Relaxed point defects in BiAsSe3 (R3m)

Each is one defect in a periodic cell, named by the atoms that it adds and removes. Nearby atoms may have rearranged, and its site needn't be the most stable one. Unless it was free, the lattice is the bulk crystal's, which may come from another functional.

One Se vacancy (As10Bi10Se29, charge +2), loosely relaxed in r2SCAN+rVV10:
49
Lattice="9.8841 -3.4239 0 -3.9536 2.2826 -9.5901 0 13.6958 0" pbc="T T T"
Bi 3.943 2.295 -9.581
Bi 5.905 -1.132 -9.536
Bi 5.933 5.679 -9.534
Bi 0.042 2.308 -9.399
Bi 1.945 5.646 -9.373
Bi -2.015 5.69 -9.444
Bi 0.018 9.125 -9.363
Bi 3.941 9.116 -9.338
Bi -2.013 12.554 -9.261
Se 2.021 1.109 -7.88
Se 3.916 11.413 -7.854
Se 5.896 1.119 -7.821
Se 3.985 4.54 -7.839
Se -2.011 7.993 -7.816
Se 0.019 11.408 -7.789
Se -0.002 4.518 -7.695
Se 1.966 8.004 -7.687
Se 5.905 7.99 -7.721
Se -1.986 14.785 -7.75
Se 3.887 -0.188 -5.065
Se 5.918 3.524 -5.055
Se 4.009 6.89 -5.064
Se 1.899 10.214 -5.101
Se 0.151 13.614 -5.078
Se 2.174 3.278 -5.028
Se -0.075 6.971 -4.977
Se -1.949 10.32 -5.039
Se 5.871 10.252 -4.988
As 1.946 12.417 -3.815
As 5.574 -1.332 -3.68
As 0.474 2.072 -3.738
As 5.871 5.883 -3.719
As 4.017 9.068 -3.693
As -0.074 9.233 -3.749
As 4.025 2.479 -3.594
As 7.835 2.703 -3.626
As 1.947 5.87 -3.359
As 7.975 9.101 -3.437
Se 1.968 1.161 -2.041
Se 7.841 4.518 -1.988
Se 3.946 4.594 -2.005
Se 2.054 7.931 -1.959
Se 5.946 7.979 -2.022
Se 3.991 11.415 -2.028
Se 7.956 -2.35 -1.851
Se -0.055 11.414 -1.928
Se 0.126 4.63 -1.85
Se 5.859 1.179 -1.728
Bi 5.964 10.294 -0.027

One Se vacancy (As10Bi10Se29, charge -2), loosely relaxed in r2SCAN+rVV10:
49
Lattice="9.8841 -3.4239 0 -3.9536 2.2826 -9.5901 0 13.6958 0" pbc="T T T"
Bi 3.9 2.274 -9.559
Bi 2.003 5.737 -9.574
Bi 3.958 9.11 -9.481
Bi -1.972 12.521 -9.5
Bi 1.943 12.579 -9.548
Bi 5.949 5.671 -9.382
Bi 5.983 -1.114 -9.274
Bi -0.091 9.043 -9.286
Se 1.943 1.133 -7.947
Se 5.977 1.166 -7.787
Se -0.043 4.506 -7.85
Se 3.901 4.529 -7.844
Se 1.952 7.906 -7.781
Se 5.879 7.992 -7.777
Se 3.902 11.411 -7.774
Se -0.006 11.453 -7.782
Se -1.986 14.806 -7.766
Se -2.012 7.948 -7.735
Se 3.947 0.254 -5.167
Se 0.142 13.789 -5.244
Se 2.112 3.409 -5.142
Se 5.878 3.512 -5.024
Se 0.09 6.641 -4.971
Se 3.892 6.772 -4.968
Se 1.937 10.213 -4.964
Se 5.849 10.176 -4.969
Se -1.984 3.442 -4.939
Se -2.026 10.286 -4.943
As 4.047 2.394 -3.925
As 2.008 -0.275 -3.766
As 0.64 1.939 -3.79
As 5.727 5.582 -3.562
As 1.99 5.853 -3.625
As 7.492 8.914 -3.573
As 3.73 9.311 -3.59
As 8.276 2.046 -3.522
As 0.011 9.435 -3.458
As 6.261 -1.119 -3.449
Se 7.912 -2.279 -1.948
Se 5.928 1.06 -1.864
Se 0.038 4.587 -1.878
Se 5.89 7.95 -1.93
Se 1.941 7.981 -1.888
Se -0.016 11.376 -1.887
Se 3.908 11.363 -1.876
Se 3.956 4.63 -1.832
Se 7.894 4.562 -1.807
Bi 2.01 2.898 -0.091
Bi 3.79 0.087 -0.018

One Bi vacancy (As10Bi9Se30, charge -3), loosely relaxed in r2SCAN+rVV10:
49
Lattice="9.8841 -3.4239 0 -3.9536 2.2826 -9.5901 0 13.6958 0" pbc="T T T"
Bi -0.011 9.126 -9.572
Bi 1.958 5.667 -9.508
Bi 5.923 5.685 -9.509
Bi 2.068 12.524 -9.467
Bi -1.971 12.639 -9.463
Bi -0.072 2.224 -9.412
Bi 3.982 2.217 -9.404
Bi -2.089 5.607 -9.413
Bi 3.998 9.206 -9.319
Se 5.898 0.961 -7.952
Se -2.132 14.886 -7.988
Se -1.983 7.976 -7.866
Se 0.008 11.37 -7.894
Se 4.091 11.473 -7.93
Se 1.98 1.108 -7.77
Se -0.039 4.503 -7.795
Se 3.941 4.569 -7.824
Se 1.933 7.949 -7.828
Se 5.919 8.013 -7.761
Se 0.018 13.736 -5.113
Se 3.851 -0.024 -5.014
Se -1.899 3.309 -4.984
Se 1.892 3.331 -5
Se 6.036 3.517 -4.992
Se 3.895 6.718 -4.962
Se 0.001 6.767 -4.997
Se 6.036 10.231 -4.996
Se 1.999 10.402 -5.013
Se -1.824 10.499 -5.027
As 0.015 2.31 -3.777
As 8.001 9.214 -3.812
As 2.09 12.535 -3.731
As 5.603 5.503 -3.588
As 1.775 5.802 -3.632
As 0.017 9.619 -3.604
As 3.739 1.996 -3.499
As 7.879 2.57 -3.517
As 6.292 -1.211 -3.446
As 4.104 9.112 -3.411
Se 7.908 -2.235 -1.885
Se 2.033 1.106 -1.927
Se 5.911 1.112 -1.924
Se 3.953 4.512 -1.933
Se 7.897 4.537 -1.9
Se 2.01 7.971 -1.933
Se 5.898 8.032 -1.919
Se 3.978 11.346 -1.944
Se 0.018 11.439 -1.926
Se -0.016 4.591 -1.825

One As vacancy (As9Bi10Se30, charge -3), relaxed in r2SCAN+rVV10:
49
Lattice="9.8841 -3.4239 0 -3.9536 2.2826 -9.5901 0 13.6958 0" pbc="T T T"
Bi -0.015 2.268 -9.558
Bi 1.989 5.656 -9.573
Bi -1.947 12.594 -9.566
Bi 5.876 12.556 -9.578
Bi 3.934 2.259 -9.533
Bi -1.975 5.693 -9.475
Bi 5.937 5.727 -9.473
Bi 3.969 9.118 -9.464
Bi 1.96 12.565 -9.527
Bi 0.023 9.126 -9.424
Se -0.004 4.551 -7.854
Se 1.938 1.138 -7.841
Se 5.906 1.116 -7.823
Se 3.915 4.51 -7.83
Se -1.999 7.965 -7.782
Se 1.963 7.972 -7.787
Se 5.901 7.956 -7.798
Se -0.011 11.435 -7.799
Se 3.937 11.447 -7.818
Se -1.982 14.853 -7.846
Se 3.804 0.085 -4.978
Se 5.943 3.339 -4.976
Se -1.874 3.501 -4.976
Se 1.988 3.482 -4.95
Se 5.956 10.122 -4.966
Se 2.048 10.307 -4.974
Se -0.091 13.736 -4.996
Se 3.999 6.791 -4.939
Se 0.104 6.873 -4.943
Se -1.925 10.189 -4.942
As 3.902 2.206 -3.661
As 7.937 2.156 -3.65
As -0.101 2.393 -3.669
As 2.013 12.681 -3.684
As 2.022 5.742 -3.604
As 5.967 5.658 -3.588
As 0.056 9.148 -3.581
As 4.076 9.182 -3.629
As 7.813 9.191 -3.648
Se 7.905 -2.3 -1.9
Se 1.984 1.156 -1.884
Se 5.955 1.159 -1.896
Se 0.001 4.558 -1.894
Se 3.974 4.598 -1.854
Se 7.943 4.597 -1.878
Se 5.926 7.965 -1.891
Se 3.958 11.398 -1.902
Se 1.977 7.966 -1.843
Se -0.004 11.377 -1.844

One interstitial Se atom (As10Bi10Se31, charge -2), loosely relaxed in r2SCAN+rVV10:
51
Lattice="9.8841 -3.4239 0 -3.9536 2.2826 -9.5901 0 13.6958 0" pbc="T T T"
Bi 3.973 2.285 -9.553
Bi 5.913 5.757 -9.567
Bi -1.965 12.657 -9.58
Bi -1.993 5.676 -9.54
Bi 2.141 12.541 -9.526
Bi 4.017 9.435 -9.257
Se 1.936 7.922 -7.956
Se -1.959 8.027 -7.962
Se -0.024 11.453 -8.023
Se 1.97 1.189 -7.941
Se -0.022 4.508 -7.911
Se 3.919 4.569 -7.928
Se 5.933 8.024 -7.845
Se 5.947 1.594 -7.624
Se -1.586 14.633 -7.635
Se 3.275 11.237 -7.263
Bi 5.816 -1.194 -7.246
Se 0.007 6.582 -5.192
Se 3.579 0.111 -5.099
Se 1.896 3.42 -5.067
Se 6.114 3.59 -5.068
Se -1.984 10.274 -5.105
Se 0.042 13.522 -5.082
Se -1.944 3.443 -5.003
Se 3.946 6.794 -5.026
Se 1.842 10.081 -5.007
Se 5.977 10.09 -5.049
As 1.857 5.683 -3.792
As 7.97 8.968 -3.818
As 1.863 12.466 -3.763
As 7.935 2.536 -3.69
As 5.895 5.6 -3.677
As -0.001 9.184 -3.686
As 6.106 -1.1 -3.559
As 3.546 2.109 -3.621
As -0.144 2.385 -3.634
As 4.091 9.012 -3.543
Se 7.788 -2.133 -2.178
Se -0.042 11.085 -2.221
Se 1.894 1.126 -2.034
Se 5.922 1.054 -1.954
Se 0.007 4.569 -1.966
Se 5.936 8.001 -1.971
Se 3.929 4.548 -1.938
Se 7.862 4.585 -1.925
Se 1.945 8.015 -1.947
Se 4.063 11.318 -1.891
Se 9.305 9.813 -0.237
Bi 3.962 6.839 -0.078
Bi 3.927 -0.027 -0.015
Bi 5.902 3.426 -0.048

One interstitial Se atom (As10Bi10Se31, charge -1, atomic moments summing to 0.7 μB), relaxed in r2SCAN+rVV10:
51
Lattice="9.8841 -3.4239 0 -3.9536 2.2826 -9.5901 0 13.6958 0" pbc="T T T"
Bi -1.973 5.667 -9.554
Bi 5.923 5.753 -9.58
Bi -2.04 12.728 -9.572
Bi 3.979 2.261 -9.518
Bi 1.969 5.737 -9.545
Bi 3.983 9.356 -9.202
Se 1.967 1.152 -7.966
Se -1.967 8.024 -7.989
Se -0.115 11.443 -8.046
Se -0.014 4.54 -7.902
Se 3.931 4.55 -7.894
Se 1.897 7.931 -7.888
Se 5.902 7.994 -7.828
Se 5.998 1.543 -7.634
Se -1.517 14.664 -7.597
Se 3.313 11.276 -7.292
Bi 5.933 -1.203 -7.161
Se -0.003 6.628 -5.166
Se 1.876 10.195 -5.213
Se -1.967 10.317 -5.189
Se 3.601 0.087 -5.069
Se 6.077 3.578 -5.079
Se 6.007 10.036 -5.066
Se 0.05 13.541 -5.128
Se 1.837 3.389 -5.018
Se 3.958 6.772 -5.027
Se -1.925 3.407 -4.938
As 7.983 9.005 -3.875
As -0.066 9.33 -3.874
As 1.862 12.461 -3.855
As 5.802 5.549 -3.66
As 1.774 5.767 -3.695
As 3.489 2.08 -3.601
As -0.082 2.42 -3.645
As 7.894 2.63 -3.65
As 4.21 8.911 -3.601
As 6.192 -1.034 -3.425
Se -0.052 11.071 -2.254
Se 7.816 -2.199 -2.068
Se 1.891 1.074 -2.006
Se 0.011 4.574 -1.963
Se 7.891 4.585 -2.009
Se 1.948 8.007 -1.951
Se 5.944 7.987 -2.036
Se 5.971 1.064 -1.929
Se 3.974 4.538 -1.95
Se 4.004 11.344 -1.839
Bi 3.917 6.856 -0.117
Se 9.384 9.616 -0.121
Bi 3.942 -0.005 -0.023
Bi 5.906 10.289 -0.033

One interstitial Bi atom (As10Bi11Se30, charge +5), relaxed in r2SCAN+rVV10:
51
Lattice="9.8841 -3.4239 0 -3.9536 2.2826 -9.5901 0 13.6958 0" pbc="T T T"
Bi 0.031 9.163 -9.558
Bi -1.953 12.559 -9.464
Bi 1.928 12.565 -9.549
Bi 2.019 5.748 -9.412
Bi 5.911 12.52 -9.379
Bi -0.016 2.325 -9.264
Bi 3.944 2.302 -9.287
Bi -1.984 5.682 -9.048
Se 5.852 8.027 -7.935
Se 1.948 8.062 -7.872
Se -0.049 11.425 -7.86
Se 3.803 11.427 -7.909
Se 3.966 4.552 -7.771
Se 1.946 1.129 -7.737
Se 5.881 1.059 -7.654
Se -2.021 8.145 -7.663
Se -2.031 14.789 -7.745
Se -0.006 4.547 -7.603
Se -1.732 9.128 -5.486
Bi 6.492 8.017 -5.262
Se 5.472 10.702 -5.16
Se 4.136 6.519 -5.064
Se 1.923 10.208 -5.09
Se -1.983 3.479 -4.955
Se 1.973 3.453 -4.957
Se 0.216 6.649 -4.998
Se 0.118 13.878 -4.975
Se 3.922 0.141 -4.942
Se 5.8 3.204 -4.924
As 0.31 8.855 -3.821
As 0.077 2.398 -3.68
As 3.804 9.67 -3.675
As 5.948 -0.939 -3.584
As 3.921 2.262 -3.557
As 5.627 5.267 -3.554
As 7.862 2.141 -3.452
As 1.859 5.592 -3.463
As 2.073 12.915 -3.467
As 8.396 9.51 -3.333
Se 7.917 -2.226 -1.959
Se -0.035 11.534 -1.985
Se 3.881 11.578 -1.964
Se 5.977 1.129 -1.879
Se 1.937 1.194 -1.868
Se 0.023 4.529 -1.923
Se 3.96 4.462 -1.876
Se 1.933 7.991 -1.943
Se 5.852 7.987 -1.874
Se 7.899 4.468 -1.766
Bi 9.82 3.426 -0.064
Bi 7.754 6.927 -0.127

One interstitial Bi atom (As10Bi11Se30, charge +3), relaxed in r2SCAN+rVV10:
51
Lattice="9.8841 -3.4239 0 -3.9536 2.2826 -9.5901 0 13.6958 0" pbc="T T T"
Bi 0.08 2.28 -9.557
Bi 5.881 5.589 -9.578
Bi -1.977 5.629 -9.48
Bi -0.035 9.029 -9.531
Bi 3.95 9.155 -9.539
Bi 5.891 12.533 -9.49
Bi 1.978 5.738 -9.428
Bi 1.964 12.606 -9.336
Bi 3.967 2.306 -9.225
Se -2.005 7.896 -7.927
Se 5.969 7.913 -7.924
Se 1.977 7.995 -7.851
Se -1.936 14.844 -7.933
Se -0.017 4.569 -7.822
Se 0.083 11.249 -7.829
Se 3.971 11.373 -7.794
Se 5.94 1.112 -7.745
Se 1.959 1.173 -7.695
Se 3.983 4.615 -7.724
Bi -1.932 12.495 -6.221
Se 1.989 3.477 -5.065
Se -1.951 9.772 -5.14
Se 1.926 10.093 -5.069
Se 4.044 0.06 -4.993
Se 5.954 3.412 -4.979
Se -1.928 3.491 -5.038
Se 0.05 6.767 -5.042
Se 3.858 6.761 -5.047
Se 0.229 13.938 -4.927
Se 5.829 10.403 -4.815
As -0.019 9.039 -3.752
As 0.048 2.445 -3.741
As 1.992 5.635 -3.75
As 3.604 8.928 -3.714
As 5.907 -0.808 -3.625
As 4.053 2.332 -3.564
As 8.033 2.312 -3.606
As 6.013 5.522 -3.619
As 2.05 12.71 -3.481
As 7.426 9.502 -3.162
Se 5.955 1.213 -1.986
Se 7.88 4.565 -1.959
Se 1.99 7.933 -1.952
Se 2.05 1.057 -1.946
Se 3.974 4.477 -1.895
Se -0.061 4.581 -1.885
Se 0.047 11.449 -1.927
Se 3.995 11.462 -1.916
Se 7.861 -2.193 -1.807
Se 5.943 8.053 -1.834
Bi 1.965 10.285 -0.289

One interstitial As atom (As11Bi10Se30, charge +5), relaxed in r2SCAN+rVV10:
51
Lattice="9.8841 -3.4239 0 -3.9536 2.2826 -9.5901 0 13.6958 0" pbc="T T T"
Bi -1.839 12.64 -9.56
Bi 5.917 -1.148 -9.465
Bi 1.993 5.741 -9.433
Bi 0.018 9.112 -9.409
Bi 1.99 12.535 -9.425
Bi 3.903 2.202 -9.325
Bi -0.001 2.31 -9.292
Bi -1.963 5.661 -9.344
Se 5.915 7.971 -8.039
Se 3.947 11.409 -7.85
Se 3.982 4.535 -7.836
Se -2.015 7.941 -7.808
Se 1.979 8.021 -7.848
Se -0.01 11.419 -7.809
Se -1.995 14.795 -7.783
Se 5.921 1.143 -7.748
Se 1.944 1.155 -7.682
Se 0.013 4.57 -7.697
As 5.972 7.962 -5.698
Se 3.963 0.137 -5.05
Se 1.929 3.385 -5.024
Se 5.964 3.449 -4.994
Se -2.041 3.524 -5.039
Se 0.057 6.684 -5.043
Se 4.096 6.799 -4.977
Se 2.06 10.196 -5.013
Se 5.872 10.25 -5.022
Se -0.011 13.698 -4.984
Se -1.987 10.339 -4.948
As 5.899 -0.674 -3.654
As 7.837 2.345 -3.698
As -0.064 2.125 -3.623
As 3.873 2.341 -3.608
As 0.361 8.838 -3.643
As 2.007 12.731 -3.577
As 1.7 5.359 -3.546
As 3.852 9.432 -3.545
As 5.92 5.453 -3.432
As 8.109 9.237 -3.356
Se 7.97 -2.267 -1.954
Se 1.996 1.136 -2.044
Se 5.915 1.158 -2.004
Se 1.949 7.993 -2.036
Se 0.014 11.485 -1.973
Se 3.914 11.478 -1.953
Se 0.005 4.484 -1.936
Se 3.982 4.535 -1.94
Se 7.891 4.529 -1.904
Se 5.922 8.038 -1.818
Bi 7.794 6.946 -0.131
Bi -0.001 6.67 -0.002

One interstitial As atom (As11Bi10Se30, charge +3), relaxed in r2SCAN+rVV10:
51
Lattice="9.8841 -3.4239 0 -3.9536 2.2826 -9.5901 0 13.6958 0" pbc="T T T"
Bi -1.989 5.654 -9.565
Bi 3.947 9.108 -9.555
Bi 0.035 9.077 -9.478
Bi 5.846 12.572 -9.516
Bi 5.903 5.585 -9.411
Bi 1.973 5.733 -9.4
Bi 1.979 12.503 -9.308
Bi 3.931 2.282 -9.223
Se -1.951 14.812 -7.969
Se -0.023 4.492 -7.896
Se -1.98 7.91 -7.862
Se 6.017 7.955 -7.921
Se 5.939 1.094 -7.775
Se 1.97 7.985 -7.792
Se -0.035 11.279 -7.837
Se 3.985 11.353 -7.811
Se 1.917 1.124 -7.713
Se 3.94 4.574 -7.668
As -1.964 12.969 -6.32
Se -1.976 3.548 -5.05
Se -0.001 6.822 -5.094
Se 4.112 -0.149 -5.049
Se 1.862 3.436 -5.004
Se 6.048 3.487 -5.025
Se 3.815 6.726 -5.047
Se 2.026 10.12 -5.031
Se -1.939 10.197 -4.961
Se 6.103 10.311 -4.863
Se -0.2 13.837 -4.869
As 1.817 5.665 -3.769
As 5.995 -0.841 -3.654
As 7.932 2.501 -3.738
As -0.076 9.268 -3.654
As -0.126 2.58 -3.642
As 6.097 5.615 -3.625
As 3.68 8.741 -3.643
As 2.392 12.328 -3.628
As 3.827 2.368 -3.397
As 7.802 9.375 -3.226
Se 4.014 11.377 -2.059
Se 2.068 1.086 -1.997
Se 5.934 1.188 -1.952
Se 7.893 4.585 -1.995
Se 1.988 7.91 -1.982
Se 3.977 4.436 -1.937
Se -0.06 4.578 -1.885
Se 0.044 11.386 -1.899
Se 7.883 -2.264 -1.759
Se 5.93 7.989 -1.826
Bi 1.99 10.21 -0.198
Bi 4.058 0.014 -0.087

One interstitial As atom (As11Bi10Se30, charge +4, atomic moments summing to 0.7 μB), loosely relaxed in r2SCAN+rVV10:
51
Lattice="9.8841 -3.4239 0 -3.9536 2.2826 -9.5901 0 13.6958 0" pbc="T T T"
Bi -1.859 12.603 -9.572
Bi 2.008 5.726 -9.46
Bi 5.913 -1.149 -9.424
Bi 0.025 9.104 -9.415
Bi 1.987 12.533 -9.44
Bi 3.903 2.235 -9.317
Bi -1.965 5.677 -9.287
Bi 0.01 2.321 -9.246
Se 5.899 7.936 -8.133
Se 1.995 8.025 -7.857
Se 3.929 11.379 -7.862
Se 3.983 4.55 -7.847
Se -2.004 7.965 -7.8
Se -0.022 11.418 -7.819
Se -2.008 14.771 -7.774
Se 1.949 1.134 -7.669
Se 5.906 1.143 -7.726
Se 0.015 4.58 -7.659
As 5.981 7.966 -5.726
Se 3.973 0.134 -5.039
Se 1.936 3.385 -5.011
Se 5.972 3.425 -4.98
Se -2.049 3.496 -5.046
Se 4.124 6.644 -5.016
Se 0.073 6.679 -5.023
Se 2.059 10.169 -5.025
Se -0.017 13.71 -4.979
Se -1.98 10.297 -4.923
Se 5.837 10.43 -4.931
As 5.901 -0.746 -3.674
As 7.826 2.322 -3.656
As 0.377 8.843 -3.67
As -0.081 2.17 -3.644
As 3.884 2.34 -3.586
As 3.926 9.553 -3.581
As 1.998 12.787 -3.581
As 1.734 5.379 -3.535
As 5.854 5.49 -3.503
As 8.085 9.246 -3.35
Se 1.994 1.131 -2.057
Se 1.951 7.97 -2.013
Se 0.013 11.516 -1.962
Se 3.92 11.53 -1.952
Se 7.976 -2.263 -1.939
Se 5.898 1.163 -1.948
Se 0.022 4.423 -1.945
Se 3.962 4.531 -1.936
Se 7.899 4.494 -1.889
Se 5.9 8.05 -1.829
Bi 7.794 6.91 -0.17
Bi 0.008 6.683 -0.094

Se in place of one Bi atom (As10Bi9Se31, charge +1), loosely relaxed in r2SCAN+rVV10:
50
Lattice="9.8841 -3.4239 0 -3.9536 2.2826 -9.5901 0 13.6958 0" pbc="T T T"
Bi -0.034 2.3 -9.525
Bi 3.942 2.251 -9.504
Bi -1.986 5.671 -9.485
Bi 3.975 9.14 -9.542
Bi -2.003 12.561 -9.518
Bi 1.984 12.565 -9.503
Bi 1.999 5.714 -9.41
Bi 5.938 5.693 -9.442
Bi -0.007 9.149 -9.403
Se 5.913 0.843 -7.98
Se 4.145 11.526 -7.994
Se -2.219 14.948 -8.005
Se 1.932 1.13 -7.83
Se 3.957 4.524 -7.788
Se -0.01 4.556 -7.805
Se -2.011 7.962 -7.763
Se 2.006 8.05 -7.778
Se 5.913 7.995 -7.827
Se -0.027 11.467 -7.795
Se 4.023 -0.027 -4.958
Se -1.942 3.442 -4.954
Se 3.992 6.848 -4.96
Se 0.01 6.866 -4.956
Se -1.98 10.241 -4.975
Se 2.02 10.275 -5.01
Se 5.956 10.292 -4.977
Se -0.015 13.686 -5
Se 2.028 3.413 -4.945
Se 5.884 3.351 -4.949
As 1.956 12.489 -3.651
As 5.868 -1.118 -3.647
As 7.883 2.24 -3.573
As 0.014 2.316 -3.585
As 3.98 2.375 -3.608
As 5.932 5.806 -3.572
As -0.043 9.05 -3.635
As 3.955 9.146 -3.626
As 7.934 9.164 -3.628
As 2.021 5.741 -3.541
Se 5.966 1.164 -1.856
Se 0.02 4.565 -1.922
Se 3.952 4.575 -1.888
Se 7.934 4.57 -1.91
Se 2.003 7.977 -1.913
Se 5.923 7.972 -1.919
Se 3.962 11.42 -1.935
Se 0.024 11.511 -1.878
Se 8.016 -2.341 -1.833
Se 1.878 1.102 -1.801
Se -0.004 0.016 -0.094

Bi in place of one Se atom (As10Bi11Se29, charge -1), loosely relaxed in r2SCAN+rVV10:
50
Lattice="9.8841 -3.4239 0 -3.9536 2.2826 -9.5901 0 13.6958 0" pbc="T T T"
Bi 0.013 2.276 -9.551
Bi -1.996 5.702 -9.574
Bi 1.99 5.691 -9.568
Bi 5.91 5.693 -9.553
Bi 5.919 -1.144 -9.47
Bi 3.909 2.281 -9.532
Bi 2.001 12.57 -9.469
Bi 0.001 9.13 -9.432
Bi 3.967 9.101 -9.438
Bi -1.971 12.545 -9.445
Se 3.909 4.548 -7.858
Se -0.002 4.589 -7.871
Se -2.012 7.969 -7.852
Se 1.994 1.14 -7.805
Se 5.892 1.189 -7.844
Se 5.899 7.923 -7.798
Se 1.94 7.951 -7.804
Se -0.006 11.399 -7.782
Se 3.965 11.434 -7.78
Se -1.976 14.834 -7.76
Bi -1.961 3.383 -5.475
Se 3.962 -0.046 -4.98
Se 2.029 3.408 -4.992
Se 5.935 3.467 -5
Se 0 6.88 -4.978
Se 0.08 13.658 -4.974
Se 3.988 6.886 -4.939
Se 5.926 10.245 -4.943
Se -1.956 10.277 -4.931
Se 1.993 10.274 -4.924
As 0.017 2.245 -3.8
As 7.928 2.315 -3.8
As 5.908 -1.13 -3.744
As 3.947 2.309 -3.583
As 1.942 5.723 -3.578
As 5.963 5.756 -3.613
As 3.968 9.147 -3.564
As 2.016 12.549 -3.562
As -0.013 9.168 -3.539
As 7.898 9.165 -3.508
Se 7.951 -2.304 -1.889
Se 2.067 1.099 -1.856
Se 5.945 1.145 -1.915
Se 0 4.577 -1.949
Se 3.943 4.585 -1.933
Se 1.963 7.979 -1.887
Se 5.958 8.02 -1.898
Se -0.004 11.413 -1.866
Se 7.899 4.669 -1.849
Se 3.929 11.345 -1.801

As in place of one Se atom (As11Bi10Se29, charge -1), relaxed in r2SCAN+rVV10:
50
Lattice="9.8841 -3.4239 0 -3.9536 2.2826 -9.5901 0 13.6958 0" pbc="T T T"
Bi 5.926 -1.142 -9.483
Bi -0.012 2.276 -9.537
Bi 3.939 2.277 -9.479
Bi -1.988 5.694 -9.515
Bi 1.979 5.705 -9.521
Bi 5.917 5.705 -9.508
Bi -0.005 9.129 -9.482
Bi 3.954 9.115 -9.496
Bi -1.964 12.561 -9.491
Bi 1.98 12.555 -9.488
Se 1.969 1.137 -7.812
Se 5.912 1.15 -7.818
Se -0.016 4.572 -7.849
Se 3.923 4.565 -7.827
Se -2.001 7.976 -7.827
Se 1.95 7.979 -7.823
Se 5.904 7.96 -7.816
Se -0.02 11.399 -7.81
Se 3.946 11.422 -7.805
Se -1.991 14.849 -7.808
As -1.958 3.411 -5.134
Se 3.988 0.01 -4.982
Se 1.975 3.438 -4.992
Se 5.935 3.402 -4.984
Se 0.032 6.826 -4.991
Se -1.957 10.256 -4.956
Se 5.974 10.27 -4.988
Se 0.019 13.681 -4.978
Se 3.983 6.852 -4.947
Se 2 10.274 -4.944
As 6.04 -1.084 -3.725
As 7.93 2.163 -3.734
As -0.091 2.371 -3.727
As 3.968 2.275 -3.61
As 1.971 5.702 -3.628
As 5.947 5.7 -3.601
As -0.014 9.127 -3.585
As 3.957 9.169 -3.586
As 7.917 9.167 -3.606
As 1.992 12.588 -3.588
Se 7.923 -2.278 -1.905
Se 2.028 1.119 -1.867
Se 5.949 1.152 -1.925
Se 0.002 4.564 -1.934
Se 3.965 4.569 -1.91
Se 7.918 4.615 -1.871
Se 1.98 7.999 -1.903
Se 5.941 8 -1.902
Se 0.012 11.423 -1.904
Se 3.935 11.385 -1.856
